Relaxed structures from a DFT study of Pt(MeCp)Me3 adsorbed on amorphous HfO2 with 6.7 OH per nm²

They can include metastable forms and reference structures, such as a clean host or a free molecule. Learned potentials proposed many of the starting structures, and made any amorphous part.

A slab (C9H30Hf28O63Pt), relaxed in r2SCAN+rVV10 with the first 49 atoms held:
131
Lattice="11.0452 0 0 -0.3012 10.8186 0 0 0 34" pbc="T T F"
H 3.936 6.808 5
O 4.146 7.473 5.655
H 0.503 1.544 6.021
H 2.618 3.776 6.006
O 1.034 0.885 6.479
O 1.971 3.436 6.627
H 6.892 8.544 6.691
O 1.544 9.102 6.869
O 9.528 8.735 7.066
Hf 3.057 7.979 7.209
H 4.377 10.627 7.22
O 2.018 6.307 7.3
O 4.565 9.685 7.311
O 6.901 8.257 7.61
Hf -0.088 9.996 7.559
O 10.165 4.413 7.75
Hf 2.333 1.742 7.914
O 4.261 1.958 7.916
Hf 1.026 4.792 7.981
H 6.879 6.044 7.958
O 9.872 0.572 8.287
O 6.962 5.309 8.578
O 7.571 2.533 8.751
Hf 8.725 8.243 8.782
O 1.72 0.124 8.932
Hf 5.617 9.168 9.042
O 1.548 3.061 9.13
Hf 8.717 4.309 9.109
O 3.958 7.954 9.117
Hf 5.618 2.347 9.356
O 9.403 6.454 9.389
O 10.53 9.066 9.431
O 5.564 0.263 9.567
Hf 8.797 1.012 9.78
O 7.66 9.826 9.836
O 0.983 5.385 9.872
O 5.046 4.194 9.951
O 6.887 7.56 9.973
O 9.74 2.813 10.215
Hf 6.206 5.764 10.69
O 1.466 8.172 10.661
Hf 0.733 10.249 10.7
Hf -0.152 6.857 10.828
Hf 0.517 3.438 10.92
O 7.726 4.499 10.956
O 4.279 2.079 11.061
O 6.846 1.814 11.203
Hf 3.387 7.977 11.179
O 5.192 9.052 11.168
O 9.96 0.163 11.259
O 0.984 1.478 11.336
O 4.175 6.114 11.331
O 2.796 10.178 11.546
Hf 5.154 0.299 11.633
O 10.297 5.04 11.597
Hf 7.384 8.698 11.746
Hf 4.029 3.999 11.779
O 9.406 8.094 11.792
O 2.087 3.885 12.161
O 6.738 6.888 12.47
O 6.689 10.459 12.494
Hf 7.486 3.13 12.6
O 5.783 4.253 12.605
O 0.449 9.906 12.728
O 0.389 6.876 12.92
Hf 10.789 1.064 12.981
O -0.071 3.154 13.216
O 3.014 8.116 13.241
O 8.859 1.721 13.251
O 4.428 0.158 13.524
Hf 10.23 5.151 13.583
O 8.288 4.692 13.811
Hf 10.159 8.597 13.753
O 7.946 8.767 13.84
Hf 2.25 10.087 13.756
H 5.806 4.869 13.918
O 3.208 5.22 14.016
Hf 7.91 0.13 14.148
O 1.569 1.224 14.068
O 6.574 1.876 14.096
O 3.902 2.867 14.24
Hf 1.86 3.328 14.16
Hf 7.425 6.697 14.38
Hf 1.929 6.806 14.376
O 9.632 10.526 14.398
O 9.466 6.839 14.624
O 0.754 5.05 14.818
O 5.889 5.314 14.838
O 0.991 8.63 14.863
Hf 4.923 1.35 15.069
H 9.08 2.561 15.517
O 3.119 10.693 15.704
O 6.216 10.705 15.69
Hf 4.192 4.703 15.802
O 6.659 7.639 15.968
H 6.123 9.785 16.001
O 2.394 3.579 16.226
O 2.963 6.482 16.169
H 0.101 0.978 16.278
C 9.662 2.645 16.425
H 2.538 10.718 16.469
O 5.059 2.841 16.573
H 6.082 7.135 16.564
H 1.694 4.069 16.674
C 10.779 1.841 16.814
H 7.617 4.465 16.751
H 8.9 5.67 16.936
H 3.158 6.94 16.99
H 8.673 10.141 17.087
H 5.564 2.8 17.391
C 9.494 3.675 17.408
C 8.471 4.758 17.366
O 4.912 5.564 17.489
H 6.628 1.183 17.987
C 0.247 2.356 18.032
H 5.598 5.174 18.034
C 8.592 10.354 18.154
Pt 9.182 1.557 18.444
C 10.496 3.495 18.394
H 8.121 5.017 18.368
H 7.613 10.032 18.509
H 1.108 1.986 18.566
H 9.369 9.801 18.685
C 7.16 1.672 18.805
H 6.893 2.736 18.871
H 10.633 4.114 19.269
H 6.874 1.195 19.742
C 9.332 1.054 20.436
H 8.706 0.195 20.674
H 10.372 0.807 20.651
H 9.022 1.904 21.046

A slab (C9H30Hf28O63Pt), relaxed in r2SCAN+rVV10 with the first 49 atoms held:
131
Lattice="11.0452 0 0 -0.3012 10.8186 0 0 0 34" pbc="T T F"
H 3.936 6.808 5
O 4.146 7.473 5.655
H 0.503 1.544 6.021
H 2.618 3.776 6.006
O 1.034 0.885 6.479
O 1.971 3.436 6.627
H 6.892 8.544 6.691
O 1.544 9.102 6.869
O 9.528 8.735 7.066
Hf 3.057 7.979 7.209
H 4.377 10.627 7.22
O 2.018 6.307 7.3
O 4.565 9.685 7.311
O 6.901 8.257 7.61
Hf -0.088 9.996 7.559
O 10.165 4.413 7.75
Hf 2.333 1.742 7.914
O 4.261 1.958 7.916
Hf 1.026 4.792 7.981
H 6.879 6.044 7.958
O 9.872 0.572 8.287
O 6.962 5.309 8.578
O 7.571 2.533 8.751
Hf 8.725 8.243 8.782
O 1.72 0.124 8.932
Hf 5.617 9.168 9.042
O 1.548 3.061 9.13
Hf 8.717 4.309 9.109
O 3.958 7.954 9.117
Hf 5.618 2.347 9.356
O 9.403 6.454 9.389
O 10.53 9.066 9.431
O 5.564 0.263 9.567
Hf 8.797 1.012 9.78
O 7.66 9.826 9.836
O 0.983 5.385 9.872
O 5.046 4.194 9.951
O 6.887 7.56 9.973
O 9.74 2.813 10.215
Hf 6.206 5.764 10.69
O 1.466 8.172 10.661
Hf 0.733 10.249 10.7
Hf -0.152 6.857 10.828
Hf 0.517 3.438 10.92
O 7.726 4.499 10.956
O 4.279 2.079 11.061
O 6.846 1.814 11.203
Hf 3.387 7.977 11.179
O 5.192 9.052 11.168
O 9.965 0.161 11.255
O 0.984 1.481 11.342
O 4.174 6.113 11.332
O 2.795 10.176 11.544
Hf 5.153 0.299 11.634
O 10.297 5.037 11.594
Hf 7.383 8.699 11.746
Hf 4.028 3.998 11.779
O 9.407 8.092 11.792
O 2.084 3.883 12.161
O 6.739 6.888 12.468
O 6.69 10.46 12.494
Hf 7.484 3.128 12.605
O 5.782 4.256 12.606
O 0.453 9.906 12.729
O 0.393 6.87 12.918
Hf 10.788 1.061 12.983
O 8.859 1.722 13.244
O -0.077 3.154 13.236
O 3.012 8.114 13.245
O 4.423 0.153 13.523
Hf 10.232 5.156 13.578
Hf 10.16 8.597 13.749
O 8.291 4.696 13.808
O 7.942 8.765 13.84
Hf 2.248 10.087 13.764
H 5.802 4.881 13.908
O 3.202 5.212 14.017
Hf 7.903 0.14 14.15
O 1.559 1.228 14.08
O 6.565 1.868 14.088
O 3.903 2.863 14.237
Hf 1.86 3.329 14.159
Hf 7.429 6.704 14.378
Hf 1.929 6.804 14.381
O 9.629 10.52 14.388
O 9.469 6.841 14.623
O 0.746 5.041 14.832
O 5.883 5.326 14.83
O 0.986 8.623 14.864
Hf 4.916 1.343 15.073
H 9.547 2.597 15.583
O 3.105 10.704 15.709
O 6.185 10.677 15.667
Hf 4.199 4.691 15.796
O 6.663 7.641 15.973
H 6.082 9.75 15.954
O 2.427 3.535 16.219
O 2.977 6.476 16.162
C 9.13 2.351 16.549
H 2.501 10.788 16.454
O 5.135 2.842 16.571
H 6.088 7.137 16.569
H 9.441 0.135 16.714
H 7.492 4.96 16.66
H 9.247 5.166 16.72
H 1.757 3.968 16.76
H 1.109 1.188 16.937
H 3.149 6.914 16.998
C 9.029 1.043 17.132
H 5.892 2.878 17.166
C 8.389 4.749 17.251
C 8.522 3.279 17.45
O 4.901 5.542 17.497
H 0.284 4.649 17.846
C 1.075 1.269 18.026
H 5.484 5.095 18.112
H 8.294 5.275 18.202
C 8.36 1.159 18.373
H 1.966 1.789 18.376
H 1.023 0.276 18.478
Pt 10.392 2.288 18.495
C 8.049 2.543 18.575
C 0.425 4.025 18.736
H 1.489 3.838 18.896
H 8.127 0.347 19.044
H 7.557 2.966 19.44
H 0.039 4.571 19.599
C 10.957 1.926 20.444
H 0.963 2.167 20.601
H 10.795 0.872 20.669
H 10.347 2.542 21.107

A slab (C9H30Hf28O63Pt), relaxed in r2SCAN+rVV10 with the first 49 atoms held:
131
Lattice="11.0452 0 0 -0.3012 10.8186 0 0 0 34" pbc="T T F"
H 3.936 6.808 5
O 4.146 7.473 5.655
H 0.503 1.544 6.021
H 2.618 3.776 6.006
O 1.034 0.885 6.479
O 1.971 3.436 6.627
H 6.892 8.544 6.691
O 1.544 9.102 6.869
O 9.528 8.735 7.066
Hf 3.057 7.979 7.209
H 4.377 10.627 7.22
O 2.018 6.307 7.3
O 4.565 9.685 7.311
O 6.901 8.257 7.61
Hf -0.088 9.996 7.559
O 10.165 4.413 7.75
Hf 2.333 1.742 7.914
O 4.261 1.958 7.916
Hf 1.026 4.792 7.981
H 6.879 6.044 7.958
O 9.872 0.572 8.287
O 6.962 5.309 8.578
O 7.571 2.533 8.751
Hf 8.725 8.243 8.782
O 1.72 0.124 8.932
Hf 5.617 9.168 9.042
O 1.548 3.061 9.13
Hf 8.717 4.309 9.109
O 3.958 7.954 9.117
Hf 5.618 2.347 9.356
O 9.403 6.454 9.389
O 10.53 9.066 9.431
O 5.564 0.263 9.567
Hf 8.797 1.012 9.78
O 7.66 9.826 9.836
O 0.983 5.385 9.872
O 5.046 4.194 9.951
O 6.887 7.56 9.973
O 9.74 2.813 10.215
Hf 6.206 5.764 10.69
O 1.466 8.172 10.661
Hf 0.733 10.249 10.7
Hf -0.152 6.857 10.828
Hf 0.517 3.438 10.92
O 7.726 4.499 10.956
O 4.279 2.079 11.061
O 6.846 1.814 11.203
Hf 3.387 7.977 11.179
O 5.192 9.052 11.168
O 9.967 0.159 11.253
O 0.986 1.478 11.338
O 4.171 6.112 11.326
Hf 5.156 0.301 11.637
O 10.302 5.038 11.6
O 2.8 10.176 11.552
Hf 7.383 8.696 11.747
Hf 4.024 4.006 11.761
O 9.407 8.089 11.792
O 2.09 3.868 12.163
O 6.726 6.89 12.469
O 6.69 10.457 12.493
Hf 7.478 3.129 12.607
O 5.765 4.239 12.611
O 0.455 9.903 12.729
O 0.39 6.869 12.923
Hf 10.791 1.063 12.98
O 8.859 1.72 13.231
O -0.067 3.152 13.225
O 3.019 8.105 13.242
O 4.432 0.157 13.534
Hf 10.225 5.148 13.588
O 8.27 4.72 13.768
Hf 10.162 8.589 13.751
O 7.947 8.764 13.839
Hf 2.255 10.078 13.759
H 5.794 4.871 13.928
O 3.206 5.19 14.023
Hf 7.919 0.138 14.14
O 1.566 1.222 14.079
O 6.565 1.861 14.094
Hf 1.866 3.334 14.169
O 3.898 2.849 14.327
Hf 7.424 6.695 14.378
Hf 1.935 6.795 14.382
O 9.635 10.523 14.39
O 9.464 6.836 14.626
O 0.756 5.047 14.822
O 5.882 5.313 14.847
O 0.997 8.62 14.862
Hf 4.934 1.322 15.099
H 9.846 2.89 15.511
O 3.124 10.669 15.713
O 6.263 10.703 15.723
Hf 4.2 4.663 15.816
O 6.67 7.635 15.979
H 6.165 9.774 16.007
H 8.181 2.633 16.066
H 0.635 0.728 16.152
O 2.978 6.46 16.166
C 9.146 3.074 16.33
O 2.368 3.565 16.26
H 9.001 4.151 16.441
H 2.547 10.67 16.483
O 5.102 2.808 16.616
H 6.095 7.126 16.57
H 1.687 4.09 16.698
H 3.162 6.91 16.994
H 9.226 10.19 17.062
C 0.312 0.667 17.182
H 5.762 2.858 17.314
O 4.911 5.522 17.506
H 10.883 4.688 17.655
C 9.895 10.794 17.657
Pt 9.91 2.254 18.055
H 5.558 5.127 18.091
H 1.825 1.899 18.248
C 0.939 1.283 18.294
H 7.655 3.62 18.38
H 7.37 1.858 18.531
C 10.437 4.196 18.524
C 8.037 2.684 18.799
H 9.57 4.781 18.832
C 10.119 0.152 19.069
H 0.113 4.171 19.343
H 7.846 10.223 19.429
C 0.17 0.971 19.466
H 8.078 2.777 19.886
C 8.783 10.38 19.963
H 9.117 9.407 20.334
H 0.394 1.274 20.478
H 8.891 0.199 20.826

A slab (C9H30Hf28O63Pt), relaxed in r2SCAN+rVV10 with the first 49 atoms held:
131
Lattice="11.0452 0 0 -0.3012 10.8186 0 0 0 34" pbc="T T F"
H 3.936 6.808 5
O 4.146 7.473 5.655
H 0.503 1.544 6.021
H 2.618 3.776 6.006
O 1.034 0.885 6.479
O 1.971 3.436 6.627
H 6.892 8.544 6.691
O 1.544 9.102 6.869
O 9.528 8.735 7.066
Hf 3.057 7.979 7.209
H 4.377 10.627 7.22
O 2.018 6.307 7.3
O 4.565 9.685 7.311
O 6.901 8.257 7.61
Hf -0.088 9.996 7.559
O 10.165 4.413 7.75
Hf 2.333 1.742 7.914
O 4.261 1.958 7.916
Hf 1.026 4.792 7.981
H 6.879 6.044 7.958
O 9.872 0.572 8.287
O 6.962 5.309 8.578
O 7.571 2.533 8.751
Hf 8.725 8.243 8.782
O 1.72 0.124 8.932
Hf 5.617 9.168 9.042
O 1.548 3.061 9.13
Hf 8.717 4.309 9.109
O 3.958 7.954 9.117
Hf 5.618 2.347 9.356
O 9.403 6.454 9.389
O 10.53 9.066 9.431
O 5.564 0.263 9.567
Hf 8.797 1.012 9.78
O 7.66 9.826 9.836
O 0.983 5.385 9.872
O 5.046 4.194 9.951
O 6.887 7.56 9.973
O 9.74 2.813 10.215
Hf 6.206 5.764 10.69
O 1.466 8.172 10.661
Hf 0.733 10.249 10.7
Hf -0.152 6.857 10.828
Hf 0.517 3.438 10.92
O 7.726 4.499 10.956
O 4.279 2.079 11.061
O 6.846 1.814 11.203
Hf 3.387 7.977 11.179
O 5.192 9.052 11.168
O 9.967 0.159 11.253
O 0.986 1.478 11.338
O 4.171 6.112 11.326
Hf 5.156 0.301 11.637
O 10.302 5.038 11.6
O 2.8 10.175 11.552
Hf 7.382 8.696 11.747
Hf 4.024 4.006 11.761
O 9.407 8.089 11.792
O 2.09 3.868 12.163
O 6.727 6.89 12.469
O 6.689 10.456 12.494
Hf 7.478 3.129 12.608
O 5.765 4.239 12.611
O 0.454 9.902 12.729
O 0.391 6.869 12.923
Hf 10.791 1.063 12.979
O 8.859 1.72 13.23
O -0.068 3.152 13.225
O 3.02 8.105 13.242
O 4.432 0.156 13.533
Hf 10.225 5.148 13.587
O 8.271 4.718 13.77
Hf 10.162 8.589 13.751
O 7.947 8.764 13.839
Hf 2.255 10.078 13.759
H 5.793 4.871 13.928
O 3.206 5.19 14.022
Hf 7.919 0.138 14.141
O 1.565 1.221 14.079
O 6.565 1.861 14.094
Hf 1.865 3.333 14.169
O 3.897 2.849 14.327
Hf 7.424 6.694 14.379
Hf 1.935 6.795 14.382
O 9.635 10.523 14.389
O 9.464 6.835 14.626
O 0.756 5.046 14.822
O 5.881 5.312 14.847
O 0.996 8.62 14.862
Hf 4.934 1.321 15.099
H 9.861 2.876 15.521
O 3.123 10.668 15.713
O 6.263 10.703 15.723
Hf 4.199 4.663 15.816
O 6.67 7.634 15.98
H 6.165 9.774 16.007
H 0.608 0.689 16.138
H 8.192 2.606 16.057
O 2.977 6.459 16.166
C 9.153 3.048 16.334
O 2.367 3.567 16.26
H 9.002 4.123 16.453
H 2.546 10.669 16.483
O 5.1 2.806 16.616
H 6.096 7.125 16.571
H 1.686 4.095 16.694
H 3.163 6.91 16.994
H 9.22 10.143 17.084
C 0.301 0.63 17.173
H 5.757 2.853 17.317
O 4.912 5.522 17.505
H 10.868 4.657 17.703
C 9.895 10.754 17.666
Pt 9.903 2.214 18.058
H 5.56 5.127 18.09
H 1.824 1.876 18.21
C 0.941 1.256 18.271
H 7.634 3.557 18.371
H 7.361 1.792 18.501
C 10.407 4.154 18.557
C 8.018 2.62 18.785
H 9.53 4.731 18.853
C 10.139 0.118 19.079
H 0.067 4.126 19.39
C 0.19 0.944 19.456
H 7.867 10.207 19.485
H 8.046 2.704 19.873
C 8.822 10.343 19.993
H 9.154 9.36 20.338
H 0.427 1.254 20.463
H 8.964 0.15 20.872
